Relaxed structures: P4/nmm SrHBr(001) on I-42d AgInTe2(001)

5 cells of SrHBr(001) on 2 of AgInTe2(001), with [2-10] along [110]; the film is strained by −2.5% and −2.5% in the plane and +3.7% along its normal. The learned potential PET-MAD placed the film on the substrate, for up to three pairs of terminations. DFT then relaxed up to 6 Å on each side of the interface, with the rest of the substrate held and the rest of the film rigid, and the same atoms of each slab alone.

The interface (14 Ag, 30 Br, 30 H, 14 In, 30 Sr and 28 Te atoms), relaxed in r2SCAN+rVV10:
146
Lattice="6.4964 6.4964 0 -6.4964 6.4964 0 0 0 60.48" pbc="T T F"
Te -1.902 5.431 7.505
Te 4.595 5.431 7.505
Ag -2.347 3.596 9.369
Ag -2.347 10.092 9.369
In -0.509 6.089 9.666
In 5.988 6.089 9.666
Te 1.646 4.731 10.81
Te 1.646 11.228 10.81
Te -1.735 8.142 11.128
Te 4.761 8.142 11.128
In 0.046 3.262 12.598
Ag -3.434 6.338 12.567
Ag 3.062 6.338 12.567
In 0.046 9.759 12.598
Te -1.624 4.9 14.162
Te 4.872 4.9 14.162
Te -4.872 8.093 14.162
Te 1.624 8.093 14.162
Ag 0 0 15.749
In -3.248 3.248 15.749
In 3.248 3.248 15.749
Ag 0 6.496 15.749
Te -1.596 1.624 17.335
Te 1.596 4.872 17.335
Te -1.596 8.12 17.335
Te 1.596 11.369 17.335
Ag 0 3.248 18.921
In -3.248 6.496 18.921
In 3.248 6.496 18.921
Ag 0 9.745 18.921
Te 1.624 1.652 20.508
Te -1.624 4.845 20.508
Te 1.624 8.148 20.508
Te -1.624 11.341 20.508
In 0 0 22.094
Ag -3.248 3.248 22.094
Ag 3.248 3.248 22.094
In 0 6.496 22.094
Te -4.845 4.872 23.68
Te 1.652 4.872 23.68
Te -1.652 8.12 23.68
Te 4.845 8.12 23.68
In -0.071 3.326 25.187
Ag -3.03 6.297 25.316
In -0.071 9.794 25.319
Ag 3.42 6.308 25.441
Te -5.086 7.866 26.444
Te 2.064 8.576 26.828
Te -1.005 5.295 26.92
Te -1.811 10.977 27.192
In -3.479 4.544 27.816
Ag 0.276 12.409 28.212
Ag 1.798 6.308 28.282
In -3.809 8.96 28.653
Te -4.044 6.319 29.886
Te 1.442 4.368 30.059
Br -2.235 9.21 32.53
Br 0.273 1.435 32.581
Br -1.039 5.379 32.609
Br 2.951 6.748 32.62
Br 1.582 10.487 32.61
Sr 1.623 4.065 33.754
Sr -2.285 2.768 33.915
Sr -3.602 6.652 33.864
Sr 0.309 7.942 33.907
Sr -0.994 11.843 33.877
H -0.315 3.416 35.242
H 3.55 4.693 35.227
H 0.969 5.985 35.242
H -4.237 8.616 35.222
H -2.951 4.714 35.272
H -5.54 5.999 35.257
H -1.653 7.304 35.27
H 4.868 7.3 35.277
H 2.256 8.609 35.292
H -0.351 9.901 35.272
Sr 0.318 1.465 36.632
Sr -0.983 5.352 36.635
Sr 2.908 6.644 36.634
Sr -2.301 9.253 36.641
Sr 1.604 10.553 36.659
Br -2.289 2.756 37.86
Br 1.608 4.055 37.86
Br -3.589 6.654 37.86
Br 0.309 7.953 37.86
Br -0.99 11.851 37.86
Br 0.309 1.456 40.121
Br -0.99 5.354 40.121
Br 2.908 6.653 40.121
Br -2.289 9.252 40.121
Br 1.609 10.551 40.121
Sr -2.29 2.756 41.341
Sr 1.608 4.055 41.341
Sr -3.589 6.654 41.341
Sr 0.309 7.953 41.341
Sr -0.99 11.851 41.341
H -0.34 3.404 42.745
H -2.94 4.706 42.744
H 3.558 4.704 42.745
H -5.537 6.003 42.745
H 0.957 6.005 42.744
H -1.639 7.302 42.745
H 4.855 7.305 42.744
H -4.24 8.604 42.744
H 2.258 8.601 42.745
H -0.342 9.903 42.744
Sr 0.309 1.456 44.147
Sr -0.991 5.354 44.147
Sr 2.907 6.653 44.147
Sr -2.29 9.252 44.147
Sr 1.608 10.551 44.147
Br -2.289 2.756 45.368
Br 1.608 4.055 45.368
Br -3.589 6.654 45.368
Br 0.309 7.953 45.368
Br -0.99 11.851 45.368
Br 0.309 1.456 47.629
Br -0.99 5.354 47.629
Br 2.908 6.653 47.629
Br -2.289 9.252 47.629
Br 1.609 10.551 47.629
Sr -2.288 2.75 48.864
Sr 1.61 4.05 48.864
Sr -3.587 6.648 48.864
Sr 0.311 7.947 48.864
Sr -0.988 11.845 48.864
H -0.336 3.404 50.256
H -2.939 4.702 50.256
H 3.562 4.704 50.256
H -5.533 6.003 50.256
H 0.958 6.001 50.256
H -1.635 7.302 50.256
H 4.856 7.301 50.256
H -4.239 8.6 50.256
H 2.263 8.601 50.256
H -0.341 9.899 50.256
Sr 0.312 1.456 51.638
Sr -0.987 5.354 51.638
Sr 2.911 6.653 51.638
Sr -2.286 9.252 51.638
Sr 1.611 10.551 51.638
Br -2.285 2.754 52.973
Br 1.613 4.054 52.973
Br -3.584 6.652 52.973
Br 0.314 7.952 52.973
Br -0.986 11.849 52.973

The strained slab of P4/nmm SrHBr(001) alone (30 Br, 30 H and 30 Sr atoms), relaxed in r2SCAN+rVV10:
90
Lattice="6.4964 6.4964 0 -6.4964 6.4964 0 0 0 33.6" pbc="T T F"
Br 0.31 1.453 6.605
Br -0.99 5.351 6.605
Br 2.908 6.65 6.605
Br -2.289 9.248 6.605
Br 1.609 10.548 6.605
Sr -2.289 2.753 7.91
Sr 1.609 4.052 7.912
Sr -3.588 6.65 7.912
Sr 0.31 7.95 7.913
Sr -0.99 11.847 7.911
H -0.34 3.401 9.3
H -2.939 4.701 9.3
H 3.558 4.7 9.3
H -5.537 6 9.3
H 0.959 6 9.301
H -1.639 7.299 9.301
H 4.857 7.299 9.3
H -4.238 8.598 9.3
H 2.258 8.598 9.3
H -0.34 9.898 9.3
Sr 0.309 1.452 10.693
Sr -0.99 5.349 10.694
Sr 2.908 6.649 10.695
Sr -2.289 9.247 10.695
Sr 1.609 10.547 10.694
Br -2.289 2.75 11.914
Br 1.609 4.049 11.914
Br -3.588 6.648 11.914
Br 0.31 7.947 11.914
Br -0.99 11.845 11.914
Br 0.31 1.45 14.175
Br -0.989 5.348 14.175
Br 2.909 6.647 14.175
Br -2.289 9.246 14.175
Br 1.609 10.545 14.175
Sr -2.289 2.75 15.396
Sr 1.609 4.049 15.396
Sr -3.589 6.648 15.396
Sr 0.309 7.947 15.396
Sr -0.99 11.845 15.396
H -0.34 3.398 16.8
H -2.94 4.7 16.799
H 3.558 4.698 16.8
H -5.537 5.997 16.8
H 0.958 5.999 16.799
H -1.639 7.296 16.8
H 4.856 7.299 16.799
H -4.239 8.598 16.799
H 2.259 8.596 16.8
H -0.341 9.897 16.799
Sr 0.309 1.45 18.202
Sr -0.99 5.348 18.202
Sr 2.908 6.647 18.202
Sr -2.289 9.246 18.202
Sr 1.609 10.545 18.202
Br -2.289 2.75 19.423
Br 1.609 4.049 19.423
Br -3.588 6.648 19.423
Br 0.31 7.947 19.423
Br -0.99 11.845 19.423
Br 0.31 1.45 21.684
Br -0.989 5.348 21.684
Br 2.909 6.647 21.684
Br -2.289 9.246 21.684
Br 1.609 10.545 21.684
Sr -2.287 2.744 22.919
Sr 1.611 4.044 22.919
Sr -3.587 6.642 22.919
Sr 0.311 7.942 22.919
Sr -0.988 11.839 22.919
H -0.335 3.399 24.311
H -2.939 4.696 24.311
H 3.563 4.698 24.311
H -5.532 5.997 24.311
H 0.959 5.995 24.311
H -1.634 7.296 24.311
H 4.857 7.295 24.311
H -4.238 8.594 24.311
H 2.264 8.596 24.311
H -0.34 9.893 24.311
Sr 0.313 1.45 25.693
Sr -0.987 5.348 25.693
Sr 2.911 6.647 25.693
Sr -2.286 9.246 25.693
Sr 1.612 10.545 25.693
Br -2.285 2.749 27.028
Br 1.613 4.048 27.028
Br -3.584 6.646 27.028
Br 0.314 7.946 27.028
Br -0.985 11.844 27.028
